Relaxed structures from a DFT study of interstitial H near the interface of SiO2 on the polar faces of 4H-SiC (model 3)

They can include metastable forms and reference structures, such as a clean host or a free molecule. Learned potentials proposed many of the starting structures, and made any amorphous part.

A periodic cell (C91H9O62Si119, charge -1), relaxed in HSE06:
281
Lattice="11.0972 0 0 -0.4268 11.089 0 -0.2774 0.1456 26.3739" pbc="T T T"
C 4.114 4.499 0.604
C 3.269 7.49 0.586
C 8.03 0.79 0.669
C 5.024 1.529 0.699
C 1.951 2.186 0.746
C 10.12 3.015 0.726
C 7.128 3.768 0.676
C 1.147 5.225 0.744
C 5.505 9.652 0.676
C 0.034 0.057 0.753
C 9.292 5.972 0.796
C 6.308 6.715 0.76
C 0.33 8.176 0.799
C 8.51 8.983 0.819
C 2.408 10.414 0.835
Si 3.708 2.754 1.243
Si 9.768 1.268 1.282
Si 6.733 2.028 1.31
Si 0.716 3.5 1.335
Si 8.842 4.247 1.329
Si 5.842 4.987 1.308
Si 2.858 5.744 1.27
Si 5.008 7.948 1.301
Si 4.182 10.89 1.29
Si -0.109 6.459 1.379
Si 8.024 7.207 1.358
Si 2.026 8.662 1.383
Si 10.227 9.448 1.419
Si 7.173 10.186 1.371
Si 1.624 0.549 1.629
C 9.726 1.276 3.199
C 6.728 2.02 3.186
C 3.717 2.765 3.158
C 0.734 3.499 3.215
C 8.846 4.239 3.216
C 5.853 4.983 3.187
C 2.88 5.734 3.17
C 8.012 7.217 3.235
C 5.006 7.952 3.185
C 7.164 10.165 3.238
C 4.164 10.894 3.198
C -0.1 6.461 3.256
C 2.038 8.667 3.263
C 10.175 9.428 3.288
C 1.613 0.547 3.415
Si 6.298 0.301 3.847
Si 8.435 2.511 3.837
Si 5.438 3.253 3.812
Si 2.444 4.002 3.82
Si 4.581 6.227 3.824
Si 6.719 8.434 3.849
Si 3.343 1.059 3.901
Si 0.307 1.797 3.907
Si 10.558 4.737 3.862
Si 7.565 5.475 3.852
Si 1.612 6.942 3.887
Si 9.723 7.696 3.886
Si 3.741 9.175 3.864
Si 8.877 10.654 3.875
Si 0.768 9.888 3.951
C 6.303 0.291 5.737
C 8.44 2.51 5.731
C 5.47 3.23 5.683
C 2.414 3.991 5.691
C 7.556 5.471 5.738
C 4.594 6.262 5.691
C 6.724 8.433 5.739
C 3.334 1.071 5.778
C 0.316 1.785 5.783
C 10.56 4.741 5.752
C 1.625 6.939 5.77
C 9.719 7.694 5.771
C 3.738 9.186 5.754
C 0.763 9.903 5.819
C 8.869 10.648 5.763
Si 6.725 2.021 6.338
Si 1.622 0.563 6.399
Si 9.714 1.285 6.379
Si 3.755 2.852 6.392
Si 0.749 3.515 6.374
Si 8.848 4.251 6.351
Si 5.795 4.968 6.372
Si 2.94 5.67 6.398
Si -0.084 6.464 6.383
Si 8 7.191 6.362
Si 5.013 7.945 6.361
Si 2.043 8.659 6.405
Si 10.145 9.415 6.408
Si 7.156 10.148 6.366
Si 4.164 10.91 6.378
H 4.157 4.496 6.993
C 6.72 2.021 8.227
C 8.878 4.247 8.234
C 8.016 7.21 8.246
C 1.599 0.554 8.295
C 9.716 1.281 8.255
C 3.722 2.73 8.279
C 0.764 3.516 8.269
C 5.908 5 8.263
C 2.851 5.756 8.294
C -0.097 6.479 8.275
C 5.01 7.932 8.255
C 2.034 8.684 8.296
C 10.145 9.422 8.299
C 7.158 10.141 8.254
C 4.166 10.887 8.262
Si 7.165 3.757 8.832
Si 4.153 4.491 8.801
Si 10.989 0.058 8.921
Si 8.007 0.785 8.852
Si 5.001 1.53 8.87
Si 2.039 2.278 8.918
Si 10.152 3.006 8.864
Si 1.175 5.247 8.911
Si 9.297 5.982 8.869
Si 6.316 6.716 8.865
Si 3.3 7.446 8.921
Si 0.331 8.197 8.936
Si 8.445 8.917 8.91
Si 5.444 9.654 8.874
Si 2.457 10.407 8.908
C 8.004 0.77 10.726
C 10.148 2.994 10.746
C 7.165 3.752 10.697
C 6.318 6.722 10.743
C -0.115 0.067 10.835
C 4.998 1.534 10.755
C 2.039 2.291 10.827
C 4.142 4.492 10.752
C 1.17 5.243 10.812
C 9.316 5.986 10.758
C 3.299 7.441 10.833
C 8.456 8.906 10.826
C 5.443 9.652 10.763
C 2.454 10.411 10.807
C 0.337 8.213 10.86
Si 6.723 2.022 11.271
Si 8.88 4.248 11.296
Si 5.863 4.985 11.278
Si 1.606 0.564 11.429
Si 9.666 1.296 11.414
Si 3.762 2.791 11.444
Si 0.737 3.519 11.402
Si 8.022 7.16 11.423
Si 5.024 7.922 11.38
Si 7.155 10.14 11.372
Si 4.172 10.895 11.381
Si 2.877 5.699 11.451
Si -0.088 6.481 11.452
Si 2.051 8.701 11.483
Si 10.149 9.44 11.502
C 6.718 2 13.081
C 8.911 4.262 13.12
C 5.856 4.993 13.1
C 7.142 10.114 13.25
C 1.606 0.597 13.315
C 9.61 1.309 13.343
C 0.708 3.526 13.286
C 5.03 7.887 13.256
C 4.192 10.888 13.268
C 3.797 2.79 13.437
C 2.864 5.683 13.424
C -0.062 6.497 13.374
C 8.029 7.112 13.351
C 2.083 8.731 13.424
C 10.156 9.468 13.467
Si 6.326 0.338 13.758
Si 0.239 1.804 13.827
Si 8.282 2.663 13.841
Si 4.633 6.142 13.842
Si 6.743 8.356 13.825
Si 3.362 1.033 13.902
Si 5.649 3.309 13.865
Si 10.515 4.77 13.874
Si 7.535 5.27 13.856
Si 2.391 3.921 14.022
Si 1.651 7.002 14.021
Si 9.715 7.691 13.999
Si 3.859 9.166 13.951
Si 8.779 10.668 13.98
Si 0.808 10.002 14.055
C 7.162 3.739 15.082
O 6.452 0.555 15.376
O 0.091 1.875 15.441
O 3.421 0.852 15.528
O 10.217 4.847 15.51
O 4.856 5.941 15.457
H 9.696 7.663 15.482
O 6.716 8.257 15.452
O 4.235 9.142 15.586
O 8.463 10.681 15.618
O 2.05 3.644 15.661
O 1.765 7.2 15.665
O 1.012 10.255 15.705
H 7.164 3.736 16.166
Si 7.114 11.098 16.432
Si 1.015 2.658 16.499
Si 5.56 8.742 16.47
Si 2.395 0.181 16.576
Si 4.716 6.048 17.048
Si 10.523 4.893 17.091
Si 1.867 6.765 17.216
O 1.704 1.46 17.321
O 6.308 9.946 17.261
O 7.914 1.19 17.453
O 0.008 3.438 17.497
O 0.6 5.876 17.506
O 3.185 5.89 17.479
O 5.229 7.528 17.486
O 5.506 4.856 17.779
O 2.716 10.549 17.802
O 9.338 5.501 18.021
O 1.832 7.859 18.409
Si 7.609 1.659 18.943
O 7.044 3.171 18.986
Si 5.737 4.1 19.182
Si 9.636 6.28 19.437
O 10.522 7.655 19.426
Si 2.587 10.541 19.412
O 4.482 3.176 19.62
O 6.533 0.684 19.674
Si 0.924 8.224 19.712
O 9.001 1.589 19.769
O 1.168 9.835 19.83
O 3.839 9.628 19.907
O 8.185 6.702 19.989
O 3.07 0.947 20.054
O 6.007 5.219 20.312
O 10.412 5.188 20.363
O 5.882 7.87 20.5
Si 3.855 2.187 20.75
Si 6.784 6.558 20.768
Si 4.784 8.94 21.024
O 1.375 7.634 21.162
Si 6.285 0.605 21.284
Si 9.063 1.674 21.375
O 5.031 1.543 21.658
O 2.935 3.063 21.739
O 5.593 10.163 21.729
O 9.447 3.166 21.801
Si 10.364 4.487 21.815
O 10.119 0.636 22.003
O 7.606 1.244 21.962
O 3.822 8.138 22.031
O 2.799 5.709 22.087
O 7.123 6.376 22.341
Si 2.48 7.286 22.296
O 0.709 4.147 22.424
Si 2.308 4.262 22.617
O 9.638 5.526 22.791
O 8.763 9.627 23.274
Si 8.248 5.986 23.424
Si 9.502 11.056 23.456
O 2.031 7.609 23.852
O -0.127 11.046 24.124
O 2.712 4.191 24.195
O 8.661 7.271 24.288
Si 8.067 8.736 24.433
O 9.014 0.826 24.458
O 7.74 4.915 24.486
O 6.462 8.633 24.526
O 5.269 4.123 24.614
O 7.142 2.434 24.666
O 3.974 9.105 24.686
O 5.955 11.109 24.67
O 4.07 6.401 24.758
Si 3.912 4.821 25.117
Si 3.174 7.733 25.058
Si 7.586 0.995 25.198
Si 6.748 3.876 25.205
Si 5.389 9.68 25.203
Si 0.821 0.399 25.58
O 1.363 1.968 25.718
O 8.552 9.409 25.806
O 1.741 10.556 25.8
H 4.75 1.654 25.975
H 9.867 3.181 26.003
H 0.812 5.37 26.021
H 6.055 6.861 26.04
H 9.047 6.136 26.082
H 0.051 8.333 26.077

A periodic cell (C91H9O62Si119, charge -1), relaxed in HSE06:
281
Lattice="11.0972 0 0 -0.4268 11.089 0 -0.2774 0.1456 26.3739" pbc="T T T"
C 4.114 4.498 0.605
C 3.271 7.488 0.586
C 0.034 0.057 0.747
C 8.029 0.792 0.672
C 5.024 1.529 0.7
C 1.952 2.186 0.747
C 10.125 3.016 0.727
C 7.129 3.768 0.677
C 1.148 5.224 0.745
C 5.506 9.648 0.677
C 9.293 5.973 0.789
C 6.308 6.714 0.76
C 0.331 8.176 0.795
C 8.511 8.984 0.813
C 2.408 10.414 0.829
Si 3.708 2.753 1.242
Si 9.769 1.268 1.281
Si 6.732 2.03 1.315
Si 0.721 3.5 1.342
Si 8.845 4.247 1.322
Si 5.843 4.986 1.308
Si 2.859 5.744 1.268
Si 5.008 7.945 1.305
Si 4.182 10.887 1.284
Si -0.109 6.459 1.375
Si 8.026 7.209 1.35
Si 2.026 8.662 1.379
Si 10.227 9.449 1.414
Si 7.174 10.185 1.37
Si 1.622 0.547 1.623
C 9.728 1.278 3.196
C 6.725 2.024 3.195
C 3.717 2.764 3.16
C 0.742 3.501 3.226
C 8.852 4.24 3.206
C 5.855 4.984 3.189
C 2.881 5.735 3.169
C 8.015 7.22 3.227
C 5.006 7.946 3.194
C 7.164 10.164 3.235
C 4.166 10.889 3.188
C -0.1 6.462 3.252
C 2.038 8.668 3.259
C 10.175 9.429 3.283
C 1.61 0.544 3.407
Si 6.297 0.298 3.845
Si 8.439 2.514 3.834
Si 5.433 3.259 3.82
Si 2.453 4.008 3.825
Si 7.576 5.477 3.834
Si 4.578 6.22 3.83
Si 6.72 8.434 3.849
Si 3.343 1.047 3.882
Si 0.31 1.796 3.907
Si 10.56 4.738 3.864
Si 1.61 6.945 3.876
Si 9.724 7.698 3.882
Si 3.741 9.174 3.865
Si 0.767 9.887 3.948
Si 8.877 10.655 3.874
C 6.299 0.292 5.726
C 8.441 2.515 5.72
C 5.439 3.259 5.711
C 2.455 4.008 5.715
C 7.582 5.479 5.717
C 4.581 6.224 5.714
C 6.721 8.429 5.736
C 3.328 1.041 5.754
C 0.321 1.789 5.781
C 10.566 4.741 5.751
C 1.614 6.951 5.763
C 9.721 7.697 5.765
C 3.74 9.181 5.754
C 0.761 9.901 5.814
C 8.869 10.649 5.76
Si 6.73 2.018 6.336
Si 5.867 4.998 6.334
Si 1.614 0.554 6.403
Si 9.713 1.289 6.381
Si 3.725 2.773 6.35
Si 0.756 3.519 6.384
Si 8.855 4.244 6.368
Si 2.893 5.717 6.391
Si -0.093 6.465 6.39
Si 8.008 7.2 6.364
Si 5.011 7.94 6.371
Si 2.045 8.67 6.412
Si 10.144 9.416 6.411
Si 7.154 10.15 6.368
Si 4.173 10.906 6.398
C 6.759 1.988 8.187
C 3.665 2.757 8.19
C 8.844 4.243 8.242
C 5.878 5.043 8.184
C 8.023 7.208 8.244
C 1.602 0.546 8.292
C 9.725 1.278 8.252
C 0.746 3.517 8.268
C 2.908 5.703 8.273
C -0.087 6.473 8.275
C 5.009 7.95 8.255
C 2.042 8.677 8.296
C 10.148 9.419 8.297
C 7.161 10.134 8.251
C 4.172 10.928 8.271
Si 8.015 0.778 8.842
Si 7.066 3.734 8.848
Si 6.31 6.727 8.846
Si 10.993 0.057 8.921
Si 5.023 1.653 8.889
Si 2.025 2.282 8.897
Si 10.129 3.013 8.864
Si 4.234 4.406 8.904
Si 1.2 5.238 8.902
Si 9.295 5.967 8.869
Si 3.312 7.423 8.912
Si 0.335 8.195 8.936
Si 8.447 8.914 8.91
Si 5.436 9.679 8.874
Si 2.476 10.413 8.908
H 5.418 3.265 9.469
C 8.005 0.77 10.719
C 10.152 2.994 10.746
C 7.183 3.763 10.713
C 6.319 6.719 10.73
C -0.113 0.067 10.832
C 4.988 1.519 10.775
C 2.044 2.291 10.814
C 4.131 4.504 10.801
C 1.174 5.246 10.805
C 9.322 5.988 10.757
C 3.298 7.438 10.827
C 8.457 8.906 10.823
C 5.444 9.651 10.762
C 2.454 10.407 10.806
C 0.338 8.213 10.857
Si 6.721 2.025 11.27
Si 8.89 4.252 11.301
Si 5.874 4.985 11.294
Si 1.609 0.564 11.423
Si 9.666 1.296 11.409
Si 0.742 3.518 11.395
Si -0.086 6.482 11.447
Si 8.023 7.159 11.417
Si 5.025 7.92 11.373
Si 7.155 10.142 11.368
Si 4.17 10.888 11.387
Si 3.763 2.783 11.462
Si 2.867 5.71 11.471
Si 2.052 8.701 11.479
Si 10.151 9.441 11.499
C 6.723 2 13.084
C 8.919 4.264 13.127
C 5.861 4.997 13.113
C 7.144 10.115 13.247
C 1.609 0.598 13.311
C 9.614 1.309 13.339
C 0.714 3.527 13.281
C 8.03 7.112 13.346
C 5.031 7.886 13.252
C 4.192 10.883 13.276
C 2.862 5.688 13.438
C -0.059 6.498 13.37
C 2.084 8.729 13.424
C 3.798 2.789 13.45
C 10.158 9.469 13.462
Si 6.327 0.337 13.757
Si 0.241 1.805 13.822
Si 8.287 2.663 13.841
Si 4.635 6.145 13.847
Si 6.745 8.356 13.82
Si 3.364 1.03 13.907
Si 5.654 3.308 13.87
Si 10.522 4.772 13.874
Si 7.541 5.271 13.861
Si 2.392 3.922 14.029
Si 1.648 7.006 14.027
Si 9.715 7.691 13.993
Si 3.86 9.164 13.953
Si 8.781 10.669 13.976
Si 0.809 10.003 14.05
C 7.17 3.737 15.087
O 6.451 0.551 15.377
O 0.09 1.877 15.437
O 6.719 8.256 15.448
O 3.419 0.849 15.534
O 10.233 4.855 15.513
O 4.856 5.947 15.463
H 9.696 7.663 15.477
O 4.236 9.132 15.589
O 8.465 10.683 15.616
O 2.047 3.646 15.667
O 1.75 7.204 15.673
O 1.008 10.254 15.702
H 7.173 3.731 16.171
Si 7.116 11.097 16.429
Si 1.01 2.656 16.499
Si 5.565 8.74 16.47
Si 2.389 0.178 16.577
Si 10.528 4.894 17.095
Si 4.718 6.053 17.053
Si 1.864 6.768 17.222
O 1.695 1.456 17.322
O 6.314 9.943 17.26
O 7.912 1.189 17.452
O 0.002 3.434 17.499
O 0.606 5.869 17.526
O 3.187 5.902 17.485
O 5.241 7.528 17.491
O 5.502 4.856 17.783
O 2.707 10.546 17.806
O 9.338 5.503 18.021
O 1.826 7.864 18.415
Si 7.605 1.657 18.941
O 7.04 3.168 18.989
Si 5.733 4.099 19.184
Si 9.633 6.282 19.436
O 10.516 7.658 19.431
Si 2.581 10.542 19.415
O 4.478 3.176 19.624
O 6.53 0.681 19.674
Si 0.919 8.227 19.716
O 8.997 1.588 19.767
O 1.163 9.837 19.838
O 3.834 9.628 19.91
O 8.181 6.702 19.988
O 3.067 0.947 20.057
O 6.004 5.217 20.316
O 10.407 5.191 20.367
O 5.877 7.869 20.501
Si 3.852 2.186 20.752
Si 6.781 6.558 20.767
Si 4.779 8.939 21.024
O 1.369 7.634 21.167
Si 6.283 0.603 21.283
Si 9.059 1.674 21.372
O 5.029 1.541 21.66
O 2.934 3.061 21.745
O 5.59 10.161 21.731
O 9.442 3.167 21.799
Si 10.359 4.486 21.816
O 10.118 0.639 22.001
O 7.604 1.24 21.962
O 3.819 8.137 22.034
O 2.795 5.708 22.089
O 7.122 6.38 22.341
Si 2.477 7.285 22.296
O 0.705 4.145 22.425
Si 2.304 4.261 22.618
O 9.635 5.52 22.799
O 8.762 9.629 23.27
Si 8.245 5.988 23.424
Si 9.501 11.058 23.453
O 2.031 7.605 23.855
O -0.128 11.049 24.119
O 2.706 4.193 24.198
O 8.663 7.273 24.286
Si 8.068 8.737 24.428
O 9.014 0.824 24.46
O 7.729 4.924 24.49
O 6.463 8.633 24.524
O 5.264 4.113 24.616
O 7.147 2.436 24.666
O 3.974 9.104 24.687
O 5.953 11.11 24.675
O 4.074 6.399 24.759
Si 3.91 4.819 25.116
Si 3.176 7.731 25.057
Si 7.586 0.996 25.2
Si 6.745 3.876 25.204
Si 5.39 9.678 25.203
Si 0.82 0.401 25.574
O 1.363 1.97 25.719
O 8.552 9.412 25.801
O 1.74 10.557 25.795
H 4.753 1.659 25.976
H 9.884 3.181 26.004
H 0.814 5.363 26.021
H 6.049 6.861 26.04
H 9.051 6.139 26.075
H 0.052 8.333 26.073

A periodic cell (C91H9O62Si119, net moment 1 μB), relaxed in HSE06:
281
Lattice="11.0972 0 0 -0.4268 11.089 0 -0.2774 0.1456 26.3739" pbc="T T T"
C 4.115 4.498 0.603
C 3.269 7.488 0.586
C 8.029 0.79 0.672
C 5.025 1.528 0.701
C 1.952 2.185 0.747
C 10.124 3.015 0.73
C 7.13 3.768 0.677
C 1.149 5.224 0.746
C 5.504 9.649 0.679
C 0.034 0.057 0.751
C 9.291 5.971 0.794
C 6.308 6.713 0.762
C 0.33 8.176 0.795
C 8.509 8.983 0.815
C 2.408 10.415 0.833
Si 3.709 2.753 1.235
Si 9.768 1.267 1.277
Si 6.734 2.029 1.308
Si 0.721 3.5 1.336
Si 8.844 4.246 1.322
Si 5.843 4.984 1.301
Si 2.86 5.743 1.263
Si 8.024 7.208 1.349
Si 5.007 7.945 1.299
Si 4.183 10.888 1.283
Si -0.109 6.459 1.37
Si 2.026 8.662 1.374
Si 10.225 9.449 1.41
Si 7.172 10.185 1.368
Si 1.622 0.547 1.623
C 9.726 1.277 3.199
C 6.726 2.022 3.193
C 3.718 2.763 3.16
C 0.741 3.5 3.225
C 8.851 4.239 3.214
C 5.855 4.982 3.19
C 2.881 5.734 3.173
C 8.013 7.219 3.231
C 5.006 7.947 3.193
C 7.164 10.164 3.238
C 4.166 10.89 3.196
C -0.101 6.462 3.251
C 2.037 8.669 3.26
C 10.174 9.428 3.285
C 1.611 0.546 3.412
Si 6.299 0.299 3.844
Si 8.437 2.51 3.833
Si 5.435 3.256 3.808
Si 2.453 4.003 3.817
Si 7.573 5.477 3.834
Si 4.581 6.22 3.82
Si 6.72 8.434 3.845
Si 3.342 1.05 3.883
Si 0.308 1.795 3.904
Si 10.561 4.738 3.857
Si 1.607 6.947 3.868
Si 9.723 7.698 3.878
Si 3.74 9.172 3.858
Si 0.765 9.888 3.944
Si 8.877 10.654 3.871
C 6.301 0.293 5.736
C 8.438 2.512 5.731
C 5.454 3.245 5.7
C 2.443 3.997 5.713
C 10.569 4.742 5.75
C 7.58 5.478 5.727
C 4.59 6.236 5.709
C 6.721 8.431 5.738
C 3.328 1.044 5.767
C 0.318 1.788 5.782
C 1.608 6.956 5.758
C 9.719 7.698 5.766
C 3.738 9.177 5.752
C 0.76 9.903 5.815
C 8.868 10.649 5.761
Si 6.727 2.019 6.343
Si 5.866 4.986 6.341
Si 1.61 0.555 6.4
Si 9.712 1.285 6.379
Si 3.74 2.777 6.363
Si 0.751 3.514 6.38
Si 8.862 4.245 6.351
Si 2.887 5.722 6.37
Si -0.097 6.467 6.384
Si 8.007 7.202 6.362
Si 5.014 7.944 6.366
Si 2.04 8.672 6.406
Si 10.143 9.417 6.408
Si 7.156 10.149 6.366
Si 4.171 10.896 6.378
H 4.172 4.497 7.005
C 6.721 2.019 8.226
C 8.874 4.249 8.232
C 5.881 4.992 8.243
C 8.015 7.207 8.244
C 1.603 0.555 8.293
C 9.716 1.281 8.253
C 3.728 2.756 8.259
C 0.762 3.515 8.269
C 2.869 5.739 8.275
C -0.093 6.478 8.273
C 5.009 7.935 8.254
C 2.035 8.679 8.294
C 10.145 9.421 8.297
C 7.157 10.141 8.252
C 4.163 10.891 8.259
Si 7.162 3.752 8.83
Si 10.988 0.059 8.925
Si 8.009 0.782 8.855
Si 5.006 1.532 8.869
Si 2.036 2.281 8.918
Si 10.147 3.004 8.868
Si 4.151 4.491 8.886
Si 1.174 5.242 8.911
Si 9.298 5.982 8.873
Si 6.312 6.719 8.864
Si 3.305 7.446 8.921
Si 0.329 8.198 8.941
Si 8.444 8.918 8.914
Si 5.445 9.658 8.878
Si 2.457 10.405 8.912
C 8.003 0.771 10.725
C 4.994 1.536 10.75
C 10.148 2.994 10.745
C 7.162 3.756 10.691
C 6.317 6.72 10.738
C -0.115 0.068 10.834
C 2.043 2.292 10.823
C 4.143 4.492 10.78
C 1.173 5.245 10.808
C 9.318 5.986 10.757
C 3.298 7.438 10.828
C 8.455 8.907 10.826
C 5.442 9.652 10.762
C 2.454 10.41 10.805
C 0.336 8.213 10.859
Si 6.722 2.023 11.271
Si 8.881 4.25 11.298
Si 5.874 4.988 11.294
Si 1.605 0.563 11.431
Si 9.665 1.296 11.418
Si 0.737 3.52 11.405
Si 8.023 7.161 11.427
Si 5.023 7.922 11.383
Si 7.154 10.14 11.377
Si 4.171 10.894 11.384
Si 3.76 2.782 11.463
Si 2.87 5.706 11.47
Si -0.088 6.483 11.457
Si 2.049 8.702 11.487
Si 10.149 9.441 11.507
C 6.716 2.002 13.079
C 8.909 4.262 13.118
C 5.856 4.994 13.107
C 7.141 10.115 13.25
C 1.606 0.598 13.313
C 9.609 1.309 13.342
C 0.708 3.528 13.283
C 5.029 7.887 13.254
C 4.192 10.89 13.267
C 3.796 2.789 13.44
C 2.864 5.684 13.427
C -0.061 6.497 13.374
C 8.028 7.112 13.351
C 2.083 8.732 13.421
C 10.156 9.469 13.466
Si 6.327 0.339 13.761
Si 0.238 1.805 13.83
Si 8.282 2.663 13.841
Si 6.742 8.356 13.828
Si 3.361 1.031 13.908
Si 5.651 3.308 13.871
Si 10.513 4.77 13.878
Si 7.537 5.27 13.862
Si 4.633 6.145 13.851
Si 2.389 3.921 14.029
Si 1.651 7.006 14.028
Si 9.714 7.692 14.002
Si 3.859 9.168 13.953
Si 8.778 10.668 13.984
Si 0.807 10.003 14.058
C 7.164 3.737 15.084
O 6.456 0.562 15.375
O 0.089 1.878 15.441
O 3.421 0.849 15.53
O 10.207 4.842 15.508
O 4.856 5.939 15.46
H 9.695 7.664 15.484
O 6.713 8.254 15.452
O 4.237 9.145 15.582
O 8.461 10.681 15.617
O 2.048 3.643 15.659
O 1.772 7.209 15.664
O 1.012 10.257 15.702
H 7.167 3.731 16.168
Si 7.115 11.102 16.437
Si 1.012 2.659 16.504
Si 5.559 8.743 16.474
Si 2.394 0.179 16.583
Si 10.516 4.895 17.092
Si 4.713 6.048 17.055
Si 1.866 6.768 17.218
O 1.701 1.46 17.32
O 6.307 9.948 17.258
O 7.917 1.193 17.453
O 0.005 3.442 17.497
O 0.593 5.882 17.487
O 3.18 5.887 17.475
O 5.223 7.53 17.486
O 5.506 4.858 17.782
O 2.714 10.545 17.804
O 9.333 5.503 18.021
O 1.829 7.857 18.412
Si 7.611 1.663 18.945
O 7.043 3.173 18.983
Si 5.735 4.099 19.186
Si 9.631 6.281 19.44
O 10.519 7.653 19.425
Si 2.586 10.54 19.417
O 4.48 3.174 19.619
O 6.537 0.684 19.674
Si 0.92 8.225 19.714
O 9.002 1.597 19.769
O 1.166 9.834 19.831
O 3.839 9.626 19.908
O 8.181 6.701 19.993
O 3.07 0.946 20.054
O 6.004 5.217 20.317
O 10.41 5.185 20.36
O 5.878 7.866 20.506
Si 3.856 2.185 20.75
Si 6.781 6.556 20.772
Si 4.783 8.94 21.027
O 1.371 7.631 21.163
Si 6.287 0.605 21.283
Si 9.062 1.678 21.375
O 5.033 1.543 21.657
O 2.938 3.062 21.741
O 5.594 10.163 21.731
O 9.446 3.169 21.809
Si 10.365 4.488 21.813
O 10.12 0.639 22.002
O 7.608 1.242 21.964
O 3.818 8.145 22.038
O 2.804 5.71 22.089
O 7.122 6.374 22.347
Si 2.479 7.286 22.293
O 0.71 4.149 22.423
Si 2.309 4.262 22.613
O 9.644 5.532 22.79
O 8.759 9.627 23.273
Si 8.254 5.986 23.422
Si 9.5 11.056 23.45
O 2.029 7.604 23.854
O -0.129 11.043 24.122
O 2.713 4.192 24.195
O 8.661 7.268 24.296
Si 8.067 8.734 24.43
O 9.018 0.823 24.463
O 7.754 4.911 24.489
O 6.462 8.628 24.534
O 5.274 4.128 24.615
O 7.139 2.43 24.67
O 3.97 9.108 24.692
O 5.954 11.107 24.676
O 4.076 6.404 24.764
Si 3.914 4.822 25.108
Si 3.173 7.732 25.051
Si 7.587 0.993 25.195
Si 6.753 3.877 25.198
Si 5.389 9.676 25.201
Si 0.82 0.401 25.572
O 1.362 1.97 25.721
O 8.552 9.41 25.805
O 1.74 10.559 25.8
H 4.754 1.655 25.977
H 9.878 3.183 26.007
H 0.816 5.363 26.022
H 6.051 6.86 26.041
H 9.043 6.135 26.079
H 0.051 8.334 26.073
